Relaxed structures: P4mm PbTiO3(100) on Pn-3m Cu2O(110)

3 cells of PbTiO3(100) on 2 of Cu2O(110), with [001] along [001]; the film is strained by +2.6% and +2.6% in the plane and −1.7% along its normal. The learned potential PET-MAD placed the film on the substrate, for up to three pairs of terminations. DFT then relaxed up to 6 Å on each side of the interface, with the rest of the substrate held and the rest of the film rigid, and the same atoms of each slab alone.

The strained slab of P4mm PbTiO3(100) alone (45 O, 15 Pb and 15 Ti atoms), relaxed in r2SCAN+rVV10:
75
Lattice="4.2398 0 0 0 11.9919 0 0 0 30.24" pbc="T T F"
O 2.14 2.939 6.533
O 2.141 6.94 6.53
O 2.14 10.938 6.531
O 4.192 0.974 6.622
O 4.191 4.97 6.619
O 4.19 8.969 6.62
Ti 2.441 1.046 6.688
Ti 2.439 5.051 6.686
Ti 2.44 9.046 6.687
Pb 0.442 3.041 8.302
Pb 0.447 7.039 8.323
Pb 0.446 11.035 8.322
O 2.104 0.956 8.47
O 2.103 4.957 8.467
O 2.103 8.952 8.468
O 4.217 0.989 10.391
Ti 2.462 1.072 10.419
O 2.128 2.968 10.389
O 4.216 4.989 10.391
Ti 2.462 5.064 10.419
O 2.124 6.964 10.386
O 4.217 8.983 10.39
Ti 2.462 9.063 10.42
O 2.126 10.959 10.388
O 2.073 0.946 12.297
Pb 0.515 3.091 12.294
O 2.073 4.943 12.297
Pb 0.515 7.088 12.294
O 2.073 8.94 12.297
Pb 0.515 11.085 12.294
O 4.221 0.932 14.212
Ti 2.461 1.071 14.209
O 2.121 2.959 14.21
O 4.221 4.93 14.212
Ti 2.461 5.069 14.209
O 2.121 6.957 14.21
O 4.221 8.927 14.212
Ti 2.461 9.066 14.209
O 2.121 10.954 14.21
O 2.073 0.946 16.125
Pb 0.515 3.091 16.122
O 2.073 4.943 16.125
Pb 0.515 7.088 16.122
O 2.073 8.94 16.125
Pb 0.515 11.085 16.122
O 4.221 0.932 18.04
Ti 2.461 1.071 18.037
O 2.121 2.959 18.038
O 4.221 4.93 18.04
Ti 2.461 5.069 18.037
O 2.121 6.957 18.038
O 4.221 8.927 18.04
Ti 2.461 9.066 18.037
O 2.121 10.954 18.038
O 2.062 0.955 19.934
Pb 0.536 3.058 19.909
O 2.062 4.952 19.934
Pb 0.536 7.055 19.909
O 2.062 8.949 19.934
Pb 0.536 11.053 19.909
O 4.236 0.939 21.9
Ti 2.469 1.003 21.905
O 2.092 2.973 21.867
O 4.236 4.936 21.9
Ti 2.469 5 21.905
O 2.092 6.971 21.867
O 4.236 8.934 21.9
Ti 2.469 8.998 21.905
O 2.092 10.968 21.867
O 2.039 0.974 23.719
Pb 0.692 3.06 23.689
O 2.039 4.972 23.719
Pb 0.692 7.057 23.689
O 2.039 8.969 23.719
Pb 0.692 11.054 23.689

The interface (64 Cu, 77 O, 15 Pb and 15 Ti atoms), relaxed in r2SCAN+rVV10:
171
Lattice="4.2398 0 0 0 11.9919 0 0 0 56" pbc="T T F"
Cu 1.817 3.002 7.174
Cu 1.817 8.998 7.174
O 0.049 3.002 7.827
O 0.049 8.998 7.827
O 2.245 0.005 7.856
O 2.245 6.001 7.856
Cu 3.363 1.411 7.985
Cu 3.365 4.595 7.989
Cu 3.363 7.407 7.985
Cu 3.365 10.591 7.989
Cu 1.143 0.005 9.303
Cu 1.143 6.001 9.303
Cu 0.923 2.997 9.49
Cu 0.923 8.993 9.49
O 0.05 0.005 10.803
Cu 3.24 1.518 10.846
Cu 3.244 4.486 10.841
O 0.05 6.001 10.803
Cu 3.24 7.514 10.846
Cu 3.244 10.482 10.841
O 2.153 3.004 10.87
O 2.153 9 10.87
Cu 1.06 0 12.325
Cu 1.06 2.998 12.325
Cu 1.06 5.996 12.325
Cu 1.06 8.994 12.325
O 2.12 0 13.824
Cu 3.18 1.499 13.824
O 0 2.998 13.824
Cu 3.18 4.497 13.824
O 2.12 5.996 13.824
Cu 3.18 7.495 13.824
O 0 8.994 13.824
Cu 3.18 10.493 13.824
Cu 1.06 0 15.323
Cu 1.06 2.998 15.323
Cu 1.06 5.996 15.323
Cu 1.06 8.994 15.323
O 0 0 16.822
Cu 3.18 1.499 16.822
O 2.12 2.998 16.822
Cu 3.18 4.497 16.822
O 0 5.996 16.822
Cu 3.18 7.495 16.822
O 2.12 8.994 16.822
Cu 3.18 10.493 16.822
Cu 1.06 0 18.321
Cu 1.06 2.998 18.321
Cu 1.06 5.996 18.321
Cu 1.06 8.994 18.321
O 2.12 0 19.82
Cu 3.18 1.499 19.82
O 0 2.998 19.82
Cu 3.18 4.497 19.82
O 2.12 5.996 19.82
Cu 3.18 7.495 19.82
O 0 8.994 19.82
Cu 3.18 10.493 19.82
Cu 1.06 0 21.319
Cu 1.06 2.998 21.319
Cu 1.06 5.996 21.319
Cu 1.06 8.994 21.319
O 0 0 22.818
Cu 3.18 1.499 22.818
O 2.12 2.998 22.818
Cu 3.18 4.497 22.818
O 0 5.996 22.818
Cu 3.18 7.495 22.818
O 2.12 8.994 22.818
Cu 3.18 10.493 22.818
Cu 1.06 0 24.317
Cu 1.06 2.998 24.317
Cu 1.06 5.996 24.317
Cu 1.06 8.994 24.317
O 2.144 0.026 25.788
Cu 3.21 1.52 25.79
Cu 3.214 4.481 25.787
O 2.15 5.976 25.784
Cu 3.187 7.492 25.767
O 4.233 8.999 25.8
Cu 3.185 10.504 25.77
O 0.056 2.999 25.855
Cu 0.972 0.021 27.206
Cu 0.977 5.984 27.201
Cu 1.012 9 27.338
Cu 0.959 3.004 27.471
O 4.012 0.033 28.603
Cu 2.916 1.529 28.6
Cu 2.918 4.484 28.597
O 4.015 5.978 28.596
Cu 3.009 7.528 28.577
Cu 3.008 10.474 28.582
O 2.003 9 28.853
O 1.913 3.007 29.048
Cu 0.777 0.557 30.044
Cu 0.778 5.466 30.043
Pb 2.97 3.026 31.5
O 1.617 1.013 31.578
O 1.617 5.014 31.578
Pb 2.918 7.195 31.586
Pb 2.917 10.853 31.587
O 1.481 9.014 31.687
O 1.519 3.015 33.444
Ti 1.142 1.038 33.475
O 3.634 1.02 33.466
Ti 1.141 5.031 33.475
O 3.633 5.003 33.465
O 1.478 7.006 33.498
Ti 1.097 9.032 33.508
O 3.557 9.008 33.49
O 1.479 11.018 33.502
O 1.535 1.015 35.397
Pb 3.075 3.076 35.392
O 1.532 4.985 35.397
Pb 3.066 7.07 35.415
O 1.532 8.991 35.424
Pb 3.066 11.076 35.416
O 3.618 0.969 37.313
Ti 1.138 1.108 37.31
O 1.479 2.995 37.312
O 3.618 4.966 37.313
Ti 1.138 5.105 37.31
O 1.479 6.993 37.312
O 3.618 8.963 37.313
Ti 1.138 9.102 37.31
O 1.479 10.99 37.312
O 1.527 0.982 39.227
Pb 3.085 3.127 39.223
O 1.527 4.979 39.227
Pb 3.085 7.124 39.223
O 1.527 8.976 39.227
Pb 3.085 11.122 39.223
O 3.618 0.969 41.142
Ti 1.138 1.108 41.139
O 1.479 2.995 41.14
O 3.618 4.966 41.142
Ti 1.138 5.105 41.139
O 1.479 6.993 41.14
O 3.618 8.963 41.142
Ti 1.138 9.102 41.139
O 1.479 10.99 41.14
O 1.527 0.982 43.055
Pb 3.085 3.127 43.052
O 1.527 4.979 43.055
Pb 3.085 7.124 43.052
O 1.527 8.976 43.055
Pb 3.085 11.122 43.052
Ti 1.136 1.111 44.934
Ti 1.136 5.108 44.934
Ti 1.136 9.105 44.934
O 3.624 1.024 44.955
O 1.476 3.001 44.953
O 3.624 5.021 44.955
O 1.476 6.998 44.953
O 3.624 9.019 44.955
O 1.476 10.995 44.953
O 1.492 0.992 46.88
O 1.492 4.99 46.88
O 1.492 8.987 46.88
Pb 3.153 3.087 47.039
Pb 3.153 7.084 47.039
Pb 3.153 11.082 47.039
O 3.638 1.017 48.736
Ti 1.151 1.094 48.663
O 3.638 5.014 48.736
Ti 1.151 5.091 48.663
O 3.638 9.011 48.736
Ti 1.151 9.088 48.663
O 1.444 2.982 48.831
O 1.444 6.979 48.831
O 1.444 10.977 48.831

The strained slab of P4mm PbTiO3(100) alone (45 O, 15 Pb and 15 Ti atoms), relaxed in r2SCAN+rVV10:
75
Lattice="4.2398 0 0 0 11.9919 0 0 0 30.24" pbc="T T F"
O 1.543 1.017 6.522
O 1.543 5.015 6.522
O 1.544 9.013 6.522
Pb 2.892 3.081 6.554
Pb 2.892 7.077 6.554
Pb 2.893 11.074 6.554
Ti 1.124 1.044 8.336
O 3.59 0.99 8.341
Ti 1.123 5.042 8.337
O 3.59 4.988 8.341
Ti 1.124 9.039 8.337
O 3.591 8.986 8.341
O 1.498 3.018 8.378
O 1.499 7.015 8.378
O 1.499 11.012 8.378
O 1.531 1 10.302
Pb 3.059 3.098 10.329
O 1.53 4.998 10.301
Pb 3.059 7.095 10.33
O 1.53 8.994 10.301
Pb 3.06 11.093 10.33
O 3.614 0.974 12.202
Ti 1.133 1.113 12.199
O 1.474 3.001 12.201
O 3.614 4.972 12.202
Ti 1.133 5.111 12.199
O 1.474 6.998 12.201
O 3.614 8.969 12.202
Ti 1.133 9.108 12.199
O 1.474 10.996 12.201
O 1.522 0.987 14.116
Pb 3.08 3.133 14.112
O 1.522 4.985 14.116
Pb 3.08 7.13 14.112
O 1.522 8.982 14.116
Pb 3.08 11.127 14.112
O 3.614 0.974 16.03
Ti 1.133 1.113 16.028
O 1.474 3.001 16.029
O 3.614 4.972 16.03
Ti 1.133 5.111 16.028
O 1.474 6.998 16.029
O 3.614 8.969 16.03
Ti 1.133 9.108 16.028
O 1.474 10.996 16.029
O 1.522 0.987 17.944
Pb 3.08 3.133 17.941
O 1.522 4.985 17.944
Pb 3.08 7.13 17.941
O 1.522 8.982 17.944
Pb 3.08 11.127 17.941
O 3.62 1.03 19.844
Ti 1.132 1.116 19.823
O 1.471 3.007 19.842
O 3.62 5.027 19.844
Ti 1.132 5.114 19.823
O 1.471 7.004 19.842
O 3.62 9.024 19.844
Ti 1.132 9.111 19.823
O 1.471 11.001 19.842
O 1.488 0.998 21.769
O 1.488 4.995 21.769
O 1.488 8.993 21.769
Pb 3.148 3.092 21.928
Pb 3.148 7.09 21.928
Pb 3.148 11.087 21.928
O 3.634 1.022 23.625
Ti 1.146 1.099 23.552
O 3.634 5.02 23.625
Ti 1.146 5.097 23.552
O 3.634 9.017 23.625
Ti 1.146 9.094 23.552
O 1.44 2.988 23.72
O 1.44 6.985 23.72
O 1.44 10.982 23.72
